Relaxed point defects in Cd3Al2Si3O12 (Ia-3d)

Each is one defect in a periodic cell, named by the atoms that it adds and removes. Nearby atoms may have rearranged, and its site needn't be the most stable one. Unless it was free, the lattice is the bulk crystal's, which may come from another functional.

O in place of one Al atom (Al7Cd12O49Si12, charge -1), loosely relaxed in r2SCAN:
80
Lattice="5.9119 5.9119 -5.9119 5.9119 5.9119 5.9119 5.9119 -5.9119 -5.9119" pbc="T T T"
O 11.199 0.456 -10.057
Si 10.249 -0.092 -8.771
O 13.01 2.376 -8.469
O 9.316 1.157 -8.333
Si 11.851 2.928 -7.437
O 8.444 3.393 -7.077
O 6.513 -3.969 -6.378
O 7.696 -0.439 -6.442
O 11.318 1.757 -6.419
O 12.374 4.104 -6.402
Cd 14.678 4.497 -5.99
Si 8.868 -1.49 -5.917
Cd 8.894 1.457 -5.898
Si 9.034 4.393 -5.89
O 6.405 1.872 -5.511
O 10.054 -0.46 -5.429
O 5.737 5.465 -5.274
O 13.502 6.429 -5.3
O 8.082 5.411 -5.134
O 14.275 2.539 -4.754
O 8.35 -2.506 -4.75
O 9.532 3.292 -4.747
Cd 5.926 -2.968 -4.515
Cd 11.839 2.923 -4.452
Si 5.944 2.884 -4.328
O 6.365 -0.447 -4.158
O 12.3 0.561 -4.165
O 11.32 5.385 -4.168
O 8.442 1.191 -3.49
O 4.751 2.382 -3.35
O 7.115 3.482 -3.407
O 15.175 4.69 -3.444
O 9.344 7.139 -3.439
O 13.001 8.377 -3.398
Si 7.423 0.013 -2.975
Al 14.734 2.929 -2.952
Cd 7.415 5.924 -3.021
Si 10.335 5.938 -2.975
Cd 13.255 5.937 -2.995
Cd 4.463 -0.019 -2.947
Al 8.909 2.966 -2.949
Cd 10.43 0.045 -2.768
O 4.784 -2.479 -2.587
O 12.974 3.539 -2.566
O 8.393 -1.203 -2.497
O 2.506 1.163 -2.477
O 10.646 2.46 -2.479
O 9.325 4.753 -2.446
O 6.426 0.542 -1.777
O 5.487 5.354 -1.802
O 11.39 6.472 -1.814
Si 11.828 3.019 -1.485
Cd 11.88 9.011 -1.477
Cd 5.904 2.95 -1.43
O 8.247 2.609 -1.172
O 3.463 3.392 -1.187
O 9.415 8.479 -1.171
O 4.234 -0.5 -0.655
O 9.729 0.46 -0.707
O 11.254 4.214 -0.487
O 7.716 6.386 -0.548
Cd 2.765 1.415 -0.068
Al 5.891 0.025 -0.009
Si 8.756 1.515 -0.031
Cd 8.903 4.464 -0.016
Al 5.93 5.912 0.009
Al 11.814 5.943 -0.039
Si 8.883 7.428 -0.022
O 5.346 1.81 0.459
O 6.444 4.148 0.468
O 10.063 6.42 0.506
O 11.098 10.047 0.662
O 9.374 2.49 1.15
Si 5.897 2.975 1.488
O 8.508 4.742 2.346
O 4.735 3.513 2.504
Al 2.981 2.968 2.924
Al 8.886 2.965 2.926
Si 7.42 5.871 2.899
O 6.462 5.229 4.004

O in place of one Al atom (Al7Cd12O49Si12, charge -3), loosely relaxed in r2SCAN:
80
Lattice="5.9119 5.9119 -5.9119 5.9119 5.9119 5.9119 5.9119 -5.9119 -5.9119" pbc="T T T"
O 11.239 0.635 -9.897
Si 10.305 -0.009 -8.784
O 13.011 2.418 -8.432
O 9.228 1.137 -8.249
Si 11.852 2.927 -7.407
O 8.387 3.382 -7.109
O 7.67 -0.538 -6.427
O 11.304 1.753 -6.406
O 12.379 4.083 -6.356
O 7.071 -3.577 -6.095
Si 8.892 -1.507 -5.886
Al 5.906 -0.056 -5.901
Cd 8.834 1.437 -5.898
Si 8.927 4.393 -5.931
Al 11.85 5.861 -5.905
Cd 14.975 4.477 -5.837
O 10.047 -0.425 -5.409
O 6.489 1.677 -5.43
O 7.873 5.422 -5.35
O 13.527 6.361 -5.278
O 9.42 3.322 -4.775
O 8.48 -2.448 -4.658
O 14.294 2.515 -4.722
Cd 11.829 2.916 -4.468
Cd 5.76 -3.119 -4.426
Si 5.878 2.827 -4.4
O 12.302 0.595 -4.177
O 6.364 -0.576 -4.1
O 11.299 5.361 -4.136
O 8.433 1.132 -3.46
O 9.304 7.089 -3.463
O 7.066 3.4 -3.417
O 15.211 4.702 -3.392
O 12.991 8.327 -3.363
O 4.747 2.301 -3.303
Cd 7.283 5.853 -3.26
Al 8.824 2.949 -2.981
Al 14.76 8.843 -2.954
Si 7.422 -0.056 -2.935
Cd 4.459 -0.032 -2.93
Al 2.944 2.912 -2.918
Si 10.289 5.894 -2.948
Cd 13.259 5.887 -2.949
Al 8.872 8.862 -2.93
Cd 10.413 0.02 -2.794
O 10.577 2.566 -2.601
O 12.967 3.487 -2.56
O 4.74 -2.477 -2.508
O 9.21 4.754 -2.462
O 8.423 -1.219 -2.403
O 2.492 1.134 -2.446
O 6.417 0.49 -1.75
O 11.346 6.377 -1.78
O 5.467 5.326 -1.744
Si 11.773 2.983 -1.529
Cd 5.897 2.987 -1.443
Cd 11.859 9.007 -1.383
O 8.219 2.579 -1.157
O 3.507 3.378 -1.153
O 9.378 8.4 -1.174
O 11.917 1.49 -0.852
O 9.737 0.477 -0.721
O 4.223 -0.531 -0.599
O 11.19 4.114 -0.465
O 7.705 6.359 -0.498
Si 8.738 1.481 -0.02
Cd 8.859 4.446 -0.026
Al 5.921 5.912 0.001
Si 8.875 7.397 0.005
Cd 3.098 1.389 0.073
O 5.4 1.773 0.473
O 6.414 4.133 0.524
O 10.06 6.38 0.531
O 11.163 9.825 0.546
O 9.308 2.476 1.169
Si 5.9 2.946 1.54
O 8.516 4.732 2.333
O 4.737 3.421 2.564
Si 7.415 5.864 2.877
O 6.417 5.137 3.865

O in place of one Al atom (Al7Cd12O49Si12, charge -5), loosely relaxed in r2SCAN:
80
Lattice="5.9119 5.9119 -5.9119 5.9119 5.9119 5.9119 5.9119 -5.9119 -5.9119" pbc="T T T"
O 11.641 1.011 -9.316
O 9.312 -1.281 -9.131
Si 10.297 0.109 -9.043
O 9.218 1.198 -8.274
O 13.137 2.606 -8.315
Si 11.865 2.951 -7.425
O 8.411 3.438 -7.109
O 7.702 -0.539 -6.453
O 6.472 -4.007 -6.436
O 11.318 1.745 -6.436
O 12.31 4.122 -6.337
Cd 8.882 1.433 -5.97
Si 8.878 -1.558 -5.924
Si 8.973 4.399 -5.899
Cd 15.033 4.517 -5.879
O 6.512 1.712 -5.494
O 10.037 -0.501 -5.409
O 13.454 6.429 -5.338
O 7.877 5.344 -5.247
O 14.32 2.536 -4.769
O 9.503 3.305 -4.781
O 8.342 -2.56 -4.747
O 15.763 6.294 -4.716
Cd 5.908 -3.046 -4.491
Cd 11.858 2.929 -4.481
Si 5.933 2.833 -4.413
O 12.327 0.593 -4.251
O 6.381 -0.526 -4.156
O 11.309 5.39 -4.17
O 8.433 1.168 -3.563
O 7.137 3.362 -3.433
O 9.316 7.099 -3.448
O 12.992 8.402 -3.371
O 4.792 2.287 -3.342
Cd 7.377 5.716 -3.078
Si 7.455 -0.018 -2.985
Cd 10.435 -0.002 -2.982
Si 10.336 5.925 -2.974
Cd 13.316 5.893 -3.047
Cd 4.483 -0.032 -2.947
Al 2.983 2.93 -2.926
Al 8.877 2.878 -2.895
O 8.466 -1.202 -2.587
O 10.661 2.494 -2.552
O 12.983 3.509 -2.581
O 4.767 -2.407 -2.511
O 9.326 4.726 -2.476
O 6.426 0.487 -1.807
O 5.419 5.217 -1.775
O 11.404 6.424 -1.826
Si 11.825 3.006 -1.518
Cd 5.958 2.969 -1.449
Cd 11.901 9.112 -1.408
O 9.492 8.448 -1.185
O 9.585 0.508 -1.105
O 8.285 2.591 -1.128
O 3.457 3.248 -1.117
O 4.174 -0.439 -0.597
O 7.745 6.396 -0.574
O 11.262 4.187 -0.509
Cd 8.864 4.455 -0.06
Al 5.91 5.887 -0.117
Al 5.914 0.017 -0.02
Cd 2.678 1.37 -0.041
Al 11.847 5.898 -0.038
Si 8.915 7.43 -0.045
Si 8.956 1.348 0.134
O 5.358 1.815 0.454
O 6.441 4.168 0.514
O 10.081 6.399 0.484
O 11.244 9.877 0.574
O 9.344 2.677 1.149
Si 5.912 2.961 1.49
O 8.512 4.783 2.352
O 4.733 3.467 2.495
Si 7.419 5.908 2.841
Al 2.984 2.962 2.949
Al 8.89 2.971 2.93
O 8.41 7.091 3.406
O 6.437 5.291 3.917

O in place of one Al atom (Al7Cd12O49Si12, charge +2, atomic moments summing to 0.9 μB), loosely relaxed in r2SCAN:
80
Lattice="5.9119 5.9119 -5.9119 5.9119 5.9119 5.9119 5.9119 -5.9119 -5.9119" pbc="T T T"
O 11.329 0.627 -9.95
Si 10.256 -0.024 -8.822
Al 8.865 2.976 -8.843
O 13.003 2.429 -8.432
O 9.253 1.158 -8.314
Si 11.828 2.941 -7.401
O 8.347 3.405 -7.075
O 6.583 -3.931 -6.379
O 7.678 -0.481 -6.445
O 11.299 1.754 -6.397
O 12.335 4.123 -6.364
Si 8.859 -1.498 -5.914
Cd 8.857 1.44 -5.912
Si 8.944 4.348 -5.887
Cd 14.75 4.371 -5.915
Al 11.822 5.905 -5.904
O 6.477 1.761 -5.464
O 10.051 -0.466 -5.423
O 13.637 6.327 -5.389
O 7.854 5.413 -5.273
O 8.353 -2.5 -4.721
O 14.253 2.477 -4.738
O 9.476 3.312 -4.736
Cd 11.827 2.922 -4.451
Cd 5.972 -2.85 -4.434
Si 5.887 2.877 -4.394
O 12.314 0.563 -4.193
O 6.391 -0.506 -4.127
O 11.365 5.382 -4.145
O 15.223 4.71 -3.513
O 9.303 7.077 -3.518
O 8.449 1.158 -3.449
O 7.089 3.456 -3.43
O 13.001 8.359 -3.402
O 4.742 2.356 -3.333
Cd 10.376 -0.055 -3.075
Cd 4.455 -0.004 -2.963
Al 8.882 2.943 -2.963
Cd 7.389 5.892 -2.995
Si 10.334 5.915 -2.973
Al 8.879 8.847 -2.957
Si 7.41 -0.006 -2.928
Cd 13.255 5.916 -2.931
O 12.978 3.535 -2.562
O 4.734 -2.439 -2.502
O 9.322 4.716 -2.458
O 8.458 -1.164 -2.381
O 2.487 1.164 -2.427
O 10.638 2.379 -2.438
O 6.377 0.511 -1.757
O 5.457 5.375 -1.826
O 11.35 6.461 -1.797
Cd 5.882 2.951 -1.46
Si 11.809 3.051 -1.515
Cd 11.844 9.01 -1.437
O 8.303 2.521 -1.161
O 3.457 3.381 -1.18
O 9.389 8.394 -1.201
O 7.701 6.354 -0.56
O 4.127 -0.463 -0.534
O 11.236 4.186 -0.47
O 10.048 0.508 -0.416
Cd 2.879 1.439 -0.026
Cd 8.888 4.482 -0.014
Al 5.923 5.907 -0.038
Al 11.811 5.927 -0.027
Si 8.875 7.386 -0.019
O 11.248 0.494 0.13
Si 8.715 1.61 0.093
O 6.437 4.13 0.449
O 5.41 1.766 0.454
O 10.059 6.392 0.535
O 11.141 9.863 0.492
O 9.407 2.52 1.213
Si 5.901 2.956 1.485
O 8.474 4.742 2.385
O 4.721 3.462 2.496
Si 7.419 5.896 2.9
Al 8.855 8.833 2.95
O 6.314 5.307 3.935

O in place of one Al atom (Al7Cd12O49Si12, charge -2, atomic moments summing to 0.9 μB), loosely relaxed in r2SCAN:
80
Lattice="5.9119 5.9119 -5.9119 5.9119 5.9119 5.9119 5.9119 -5.9119 -5.9119" pbc="T T T"
O 11.248 0.674 -9.884
Si 10.306 0.007 -8.786
O 13.012 2.428 -8.422
O 9.22 1.146 -8.246
Si 11.848 2.928 -7.395
O 8.364 3.402 -7.102
O 7.66 -0.546 -6.423
O 11.294 1.751 -6.402
O 12.389 4.084 -6.353
O 6.997 -3.708 -6.122
Si 8.874 -1.515 -5.878
Al 5.902 -0.053 -5.898
Cd 8.824 1.44 -5.904
Si 8.929 4.402 -5.924
Al 11.86 5.857 -5.912
Cd 14.983 4.478 -5.837
O 10.035 -0.444 -5.396
O 6.478 1.682 -5.431
O 7.891 5.448 -5.334
O 13.569 6.346 -5.316
O 9.425 3.322 -4.777
O 8.418 -2.482 -4.667
O 14.294 2.514 -4.726
Cd 11.83 2.921 -4.477
Cd 5.788 -3.057 -4.382
Si 5.877 2.838 -4.404
O 12.297 0.59 -4.184
O 6.358 -0.587 -4.1
O 11.322 5.364 -4.135
O 8.423 1.134 -3.468
O 9.322 7.093 -3.454
O 7.066 3.409 -3.42
O 15.207 4.713 -3.39
O 12.983 8.331 -3.356
O 4.745 2.312 -3.307
Cd 7.286 5.857 -3.238
Al 8.82 2.951 -2.993
Cd 4.453 -0.026 -2.926
Si 7.412 -0.049 -2.938
Cd 10.384 -0.006 -2.879
Al 2.954 2.914 -2.928
Si 10.301 5.889 -2.946
Cd 13.263 5.893 -2.945
Al 14.757 8.848 -2.942
Al 8.872 8.858 -2.921
O 10.574 2.532 -2.6
O 4.731 -2.469 -2.489
O 12.965 3.458 -2.547
O 9.227 4.744 -2.463
O 8.432 -1.203 -2.397
O 2.491 1.142 -2.445
O 6.41 0.496 -1.755
O 11.353 6.35 -1.769
O 5.451 5.321 -1.744
Si 11.757 2.973 -1.553
Cd 5.901 2.984 -1.451
Cd 11.859 9.023 -1.385
O 8.234 2.575 -1.164
O 9.393 8.406 -1.172
O 3.476 3.351 -1.138
O 11.927 1.385 -0.879
O 9.821 0.52 -0.697
O 4.229 -0.53 -0.598
O 7.701 6.367 -0.515
O 11.208 4.057 -0.442
Si 8.758 1.508 -0.013
Cd 8.841 4.454 -0.03
Al 5.917 5.911 -0.011
Si 8.876 7.396 -0.001
Cd 3.136 1.392 0.097
O 5.42 1.768 0.472
O 6.419 4.134 0.512
O 10.051 6.362 0.529
O 11.17 9.844 0.54
O 9.314 2.497 1.177
Si 5.905 2.95 1.531
O 8.493 4.73 2.343
O 4.733 3.449 2.544
Si 7.421 5.882 2.864
O 6.405 5.209 3.898

O in place of one Al atom (Al7Cd12O49Si12, charge -4, atomic moments summing to 0.9 μB), loosely relaxed in r2SCAN:
80
Lattice="5.9119 5.9119 -5.9119 5.9119 5.9119 5.9119 5.9119 -5.9119 -5.9119" pbc="T T T"
O 11.56 0.927 -9.613
O 9.292 -1.268 -9.097
Si 10.283 0.07 -8.958
O 13.078 2.467 -8.369
O 9.246 1.209 -8.258
Si 11.872 2.954 -7.418
O 8.42 3.432 -7.107
O 6.464 -3.978 -6.412
O 7.704 -0.532 -6.447
O 11.319 1.763 -6.425
O 12.359 4.12 -6.356
Cd 8.871 1.439 -5.951
Cd 15.012 4.505 -5.952
Si 8.881 -1.552 -5.919
Si 8.973 4.396 -5.894
O 6.517 1.721 -5.477
O 10.046 -0.489 -5.422
O 13.517 6.405 -5.327
O 7.876 5.342 -5.245
O 14.322 2.546 -4.768
O 9.494 3.3 -4.768
O 8.342 -2.541 -4.732
O 15.762 6.264 -4.679
Cd 5.935 -2.942 -4.503
Cd 11.864 2.941 -4.471
Si 5.92 2.84 -4.402
O 12.326 0.591 -4.242
O 11.337 5.375 -4.16
O 6.371 -0.526 -4.146
O 8.441 1.146 -3.534
O 9.324 7.092 -3.474
O 7.118 3.373 -3.403
O 13.006 8.402 -3.377
O 4.78 2.294 -3.325
Cd 7.386 5.767 -3.087
Al 2.986 -2.932 -2.98
Si 7.442 -0.028 -2.968
Cd 10.428 -0.023 -2.981
Si 10.345 5.924 -2.978
Cd 13.311 5.909 -3.017
Al 8.885 8.849 -2.968
Cd 4.473 -0.02 -2.933
Al 2.972 2.921 -2.928
Al 8.884 2.89 -2.916
O 10.662 2.495 -2.556
O 12.993 3.507 -2.575
O 4.785 -2.419 -2.525
O 8.415 -1.236 -2.524
O 2.501 1.173 -2.497
O 9.319 4.738 -2.473
O 6.421 0.496 -1.791
O 5.444 5.324 -1.813
O 11.405 6.445 -1.83
Si 11.821 3.014 -1.521
Cd 5.942 2.959 -1.448
Cd 11.908 9.111 -1.399
O 9.453 8.43 -1.204
O 9.638 0.505 -1.067
O 8.292 2.583 -1.125
O 3.477 3.247 -1.102
O 4.192 -0.458 -0.579
O 7.738 6.382 -0.561
O 11.253 4.21 -0.525
Cd 8.879 4.459 -0.058
Al 5.921 5.908 -0.085
Al 5.93 0.013 -0.009
Cd 2.663 1.365 -0.048
Al 11.844 5.915 -0.041
Si 8.907 7.427 -0.037
Si 8.934 1.408 0.072
O 5.4 1.796 0.462
O 6.431 4.161 0.484
O 10.081 6.408 0.49
O 11.2 9.859 0.571
O 9.374 2.66 1.138
Si 5.918 2.962 1.491
O 8.517 4.777 2.345
O 4.732 3.467 2.496
Si 7.422 5.903 2.846
O 6.43 5.286 3.914

O in place of one Si atom (Al8Cd12O49Si11, charge +2, atomic moments summing to 1.7 μB), loosely relaxed in r2SCAN:
80
Lattice="5.9119 5.9119 -5.9119 5.9119 5.9119 5.9119 5.9119 -5.9119 -5.9119" pbc="T T T"
O 11.378 0.533 -10.028
Si 10.339 -0.01 -8.864
Al 8.881 2.946 -8.851
O 13.035 2.408 -8.454
O 9.302 1.16 -8.339
Si 11.847 2.93 -7.42
O 8.368 3.427 -7.047
O 6.424 -4.083 -6.363
O 7.663 -0.45 -6.434
O 11.297 1.778 -6.378
O 12.409 4.122 -6.438
Al 5.925 -5.884 -5.903
Si 8.864 -1.475 -5.909
Cd 8.888 1.492 -5.93
Cd 14.803 4.432 -5.87
Si 8.889 4.463 -5.87
Al 5.936 -0.052 -5.771
O 6.4 1.749 -5.53
O 10.033 -0.441 -5.393
O 7.71 5.51 -5.357
O 13.643 6.366 -5.421
O 8.373 -2.527 -4.721
O 14.269 2.49 -4.742
O 9.394 3.457 -4.674
Cd 5.912 -2.968 -4.452
Si 5.877 2.916 -4.469
Cd 11.85 2.891 -4.451
O 11.699 5.171 -4.283
O 6.363 -0.57 -4.08
O 12.27 0.51 -4.132
O 8.417 1.151 -3.533
O 15.235 4.728 -3.489
O 4.721 2.389 -3.424
O 7.049 3.397 -3.426
O 9.373 7.029 -3.432
O 13.01 8.331 -3.386
Al 8.829 2.876 -2.977
Al 14.773 2.953 -2.968
Cd 7.368 5.883 -2.97
Al 8.867 -2.84 -2.904
Cd 4.421 -0.026 -2.92
Si 7.394 0.01 -2.942
Cd 10.364 0.029 -2.949
Cd 13.295 5.898 -2.948
O 10.307 6.167 -2.904
O 4.753 -2.449 -2.524
O 10.623 2.456 -2.508
O 13.003 3.474 -2.517
O 8.437 -1.128 -2.394
O 2.513 1.175 -2.431
O 8.948 4.566 -2.181
O 11.189 6.701 -2.041
O 6.364 0.57 -1.798
O 5.46 5.37 -1.786
Cd 5.871 2.958 -1.476
Si 11.807 2.996 -1.498
Cd 11.884 9.015 -1.482
O 8.313 2.451 -1.183
O 3.476 3.417 -1.18
O 9.384 8.436 -1.184
O 4.159 -0.445 -0.502
O 10.079 0.452 -0.531
O 11.285 4.211 -0.516
O 7.677 6.375 -0.512
Al 5.966 0.001 -0.07
Cd 2.955 1.486 -0.075
Si 8.909 1.471 0.002
Al 5.908 5.897 -0.005
Si 8.872 7.386 -0.021
Cd 8.819 4.434 0.096
O 5.375 1.725 0.502
O 6.422 4.095 0.451
O 10.066 6.353 0.462
O 11.311 10.051 0.457
O 9.415 2.512 1.169
Si 5.909 2.924 1.495
O 8.418 4.728 2.444
O 4.736 3.475 2.52
Si 7.396 5.918 2.954
O 6.382 5.414 4.146

O in place of one Si atom (Al8Cd12O49Si11, charge -2), loosely relaxed in r2SCAN:
80
Lattice="5.9119 5.9119 -5.9119 5.9119 5.9119 5.9119 5.9119 -5.9119 -5.9119" pbc="T T T"
O 11.364 0.497 -10.05
Si 10.344 -0.013 -8.868
O 12.943 2.421 -8.452
O 9.296 1.153 -8.365
Si 11.799 2.955 -7.425
O 8.356 3.395 -7.075
O 7.703 -0.401 -6.45
O 12.428 4.142 -6.549
O 6.446 -4.157 -6.354
O 11.264 1.819 -6.353
Si 8.867 -1.44 -5.926
Al 5.915 -0.021 -5.853
Al 11.823 0.024 -5.915
Cd 8.865 1.499 -5.905
Si 8.88 4.435 -5.891
Cd 14.749 4.433 -5.889
Al 5.928 5.892 -5.91
Al 11.881 5.853 -5.887
O 10.051 -0.42 -5.397
O 6.441 1.779 -5.438
O 7.673 5.426 -5.419
O 13.681 6.364 -5.436
O 8.275 -2.381 -4.748
O 14.279 2.501 -4.722
O 9.363 3.419 -4.698
Cd 5.921 -3.001 -4.442
Si 5.908 2.953 -4.419
Cd 11.847 3.024 -4.439
O 11.705 5.134 -4.302
O 6.349 -0.514 -4.098
O 12.274 0.539 -4.116
O 9.068 7.249 -3.675
O 8.425 1.177 -3.496
O 15.248 4.708 -3.46
O 4.744 2.415 -3.387
O 7.075 3.478 -3.395
O 12.993 8.353 -3.39
Al 8.816 -2.939 -2.99
Cd 10.353 0.004 -2.958
Cd 7.491 5.923 -2.964
Cd 13.19 5.863 -3.007
Al 14.765 8.841 -2.956
Cd 4.438 -0.026 -2.904
Si 7.396 0.014 -2.942
Al 2.967 2.945 -2.934
Al 8.89 2.962 -2.935
O 4.697 -2.447 -2.535
O 10.667 2.427 -2.485
O 8.439 -1.152 -2.439
O 2.528 1.145 -2.415
O 13.059 3.422 -2.429
O 10.112 6.092 -2.363
O 9.155 4.635 -2.125
O 6.369 0.555 -1.781
O 5.478 5.411 -1.78
O 11.426 6.438 -1.7
Cd 5.943 2.945 -1.46
Si 11.845 2.949 -1.463
Cd 11.78 8.837 -1.48
O 8.334 2.446 -1.195
O 9.367 8.443 -1.182
O 3.521 3.409 -1.143
O 10.091 0.443 -0.553
O 4.145 -0.478 -0.536
O 7.657 6.41 -0.488
O 11.343 4.116 -0.414
Si 8.915 1.469 -0.029
Si 8.869 7.394 -0.011
Cd 3.004 1.479 0.065
Cd 8.826 4.433 0.054
O 11.281 10.019 0.447
O 5.432 1.754 0.453
O 6.424 4.13 0.467
O 10.037 6.368 0.539
O 9.409 2.506 1.156
Si 5.899 2.931 1.487
O 8.41 4.728 2.422
O 4.725 3.486 2.495
Si 7.392 5.906 2.96
O 6.365 5.357 4.119

O in place of one Si atom (Al8Cd12O49Si11, charge -4), loosely relaxed in r2SCAN:
80
Lattice="5.9119 5.9119 -5.9119 5.9119 5.9119 5.9119 5.9119 -5.9119 -5.9119" pbc="T T T"
O 11.386 0.506 -10.05
Si 10.366 -0.015 -8.876
O 9.308 1.16 -8.391
O 12.956 2.47 -8.449
Si 11.805 2.965 -7.431
O 8.353 3.392 -7.105
O 7.713 -0.368 -6.52
O 12.379 4.147 -6.506
O 6.424 -4.16 -6.37
O 11.283 1.816 -6.373
Si 8.881 -1.404 -5.969
Cd 8.875 1.505 -5.929
Si 8.871 4.416 -5.898
Al 5.922 5.874 -5.886
Al 11.853 5.859 -5.862
Al 5.94 0.005 -5.795
Cd 14.714 4.394 -5.838
O 10.079 -0.395 -5.455
O 7.654 5.387 -5.451
O 6.489 1.765 -5.371
O 13.671 6.302 -5.34
O 8.259 -2.251 -4.764
O 9.357 3.378 -4.73
Cd 5.972 -3.008 -4.456
Cd 11.843 3.023 -4.453
Si 5.874 2.919 -4.415
O 11.618 5.164 -4.254
O 6.38 -0.561 -4.095
O 12.268 0.532 -4.134
O 9.007 7.354 -3.837
O 8.425 1.134 -3.551
O 15.243 4.718 -3.452
O 7.031 3.405 -3.425
O 12.996 8.342 -3.417
O 4.729 2.42 -3.346
Al 8.834 -2.915 -3.039
Cd 10.347 0.001 -2.969
Cd 7.719 5.917 -2.977
Cd 4.432 -0.029 -2.904
Si 7.398 -0.003 -2.942
Al 8.799 2.878 -2.932
Cd 13.084 5.889 -2.93
O 4.701 -2.449 -2.549
O 10.656 2.383 -2.493
O 13.045 3.397 -2.477
O 8.448 -1.132 -2.427
O 2.502 1.137 -2.412
O 8.888 4.391 -2.158
O 6.346 0.508 -1.79
O 5.494 5.415 -1.794
O 9.963 6.402 -1.55
Si 11.827 2.941 -1.491
Cd 6.002 2.991 -1.481
O 11.402 6.695 -1.496
Cd 11.783 8.918 -1.489
O 8.27 2.197 -1.221
O 3.499 3.415 -1.167
O 9.38 8.639 -1.198
O 4.13 -0.487 -0.536
O 10.094 0.388 -0.507
O 11.387 4.138 -0.452
O 7.709 6.418 -0.503
Si 9.074 7.302 -0.193
Cd 8.937 4.432 -0.07
Si 8.899 1.394 0
Cd 2.967 1.5 -0.011
Al 5.975 5.945 -0.046
O 5.466 1.763 0.416
O 6.451 4.136 0.444
O 11.278 9.999 0.46
O 10.11 6.35 0.78
O 9.402 2.504 1.12
O 8.45 8.346 1.123
Si 5.915 2.941 1.453
O 4.746 3.53 2.435
O 8.389 4.708 2.414
Al 8.856 2.927 2.923
Si 7.389 5.896 2.933
Al 8.88 8.834 2.906
O 6.356 5.363 4.106

O in place of one Si atom (Al8Cd12O49Si11, charge +1, atomic moments summing to 0.8 μB), loosely relaxed in r2SCAN:
80
Lattice="5.9119 5.9119 -5.9119 5.9119 5.9119 5.9119 5.9119 -5.9119 -5.9119" pbc="T T T"
O 11.375 0.53 -10.032
Si 10.344 -0.009 -8.864
Al 8.88 2.944 -8.858
O 13.032 2.408 -8.457
O 9.304 1.16 -8.337
Si 11.847 2.934 -7.419
O 8.371 3.427 -7.053
O 6.426 -4.089 -6.365
O 7.669 -0.446 -6.429
O 11.296 1.779 -6.38
O 12.409 4.122 -6.44
Al 5.92 -5.888 -5.898
Si 8.869 -1.476 -5.909
Cd 8.884 1.497 -5.92
Cd 14.802 4.433 -5.87
Si 8.893 4.457 -5.866
Al 5.93 -0.051 -5.778
O 6.396 1.749 -5.53
O 10.031 -0.44 -5.384
O 7.71 5.502 -5.364
O 13.642 6.36 -5.413
O 8.373 -2.527 -4.721
O 14.255 2.488 -4.742
O 9.401 3.448 -4.679
Cd 5.902 -2.979 -4.455
Si 5.874 2.917 -4.46
Cd 11.837 2.899 -4.45
O 11.697 5.175 -4.274
O 6.362 -0.566 -4.084
O 12.269 0.51 -4.128
O 8.413 1.157 -3.534
O 15.239 4.728 -3.486
O 4.712 2.385 -3.426
O 7.049 3.406 -3.442
O 9.39 7.04 -3.444
O 13.007 8.336 -3.387
Al 8.825 2.893 -2.968
Cd 7.378 5.885 -2.955
Cd 13.298 5.895 -2.95
Al 8.868 -2.84 -2.903
Cd 4.422 -0.02 -2.923
Si 7.395 0.015 -2.943
Cd 10.363 0.042 -2.941
O 10.32 6.167 -2.909
O 4.753 -2.45 -2.527
O 10.632 2.449 -2.508
O 13.012 3.471 -2.51
O 8.435 -1.128 -2.403
O 2.51 1.172 -2.427
O 8.973 4.577 -2.188
O 11.199 6.694 -2.025
O 6.358 0.562 -1.798
O 5.455 5.373 -1.778
Cd 5.898 2.96 -1.482
Si 11.811 2.992 -1.5
Cd 11.88 9.009 -1.479
O 8.302 2.446 -1.188
O 3.485 3.415 -1.177
O 9.377 8.435 -1.183
O 4.161 -0.446 -0.5
O 10.074 0.452 -0.536
O 11.3 4.203 -0.504
O 7.672 6.374 -0.508
Al 5.969 0.001 -0.061
Cd 2.953 1.483 -0.075
Si 8.895 1.472 -0.01
Al 5.908 5.899 -0.003
Si 8.865 7.387 -0.019
Cd 8.822 4.428 0.071
O 5.373 1.73 0.498
O 6.419 4.102 0.457
O 10.061 6.354 0.466
O 11.3 10.045 0.452
O 9.407 2.507 1.167
Si 5.905 2.927 1.493
O 8.42 4.731 2.44
O 4.737 3.48 2.522
Al 8.864 8.863 2.94
Si 7.395 5.915 2.956
O 6.382 5.407 4.147
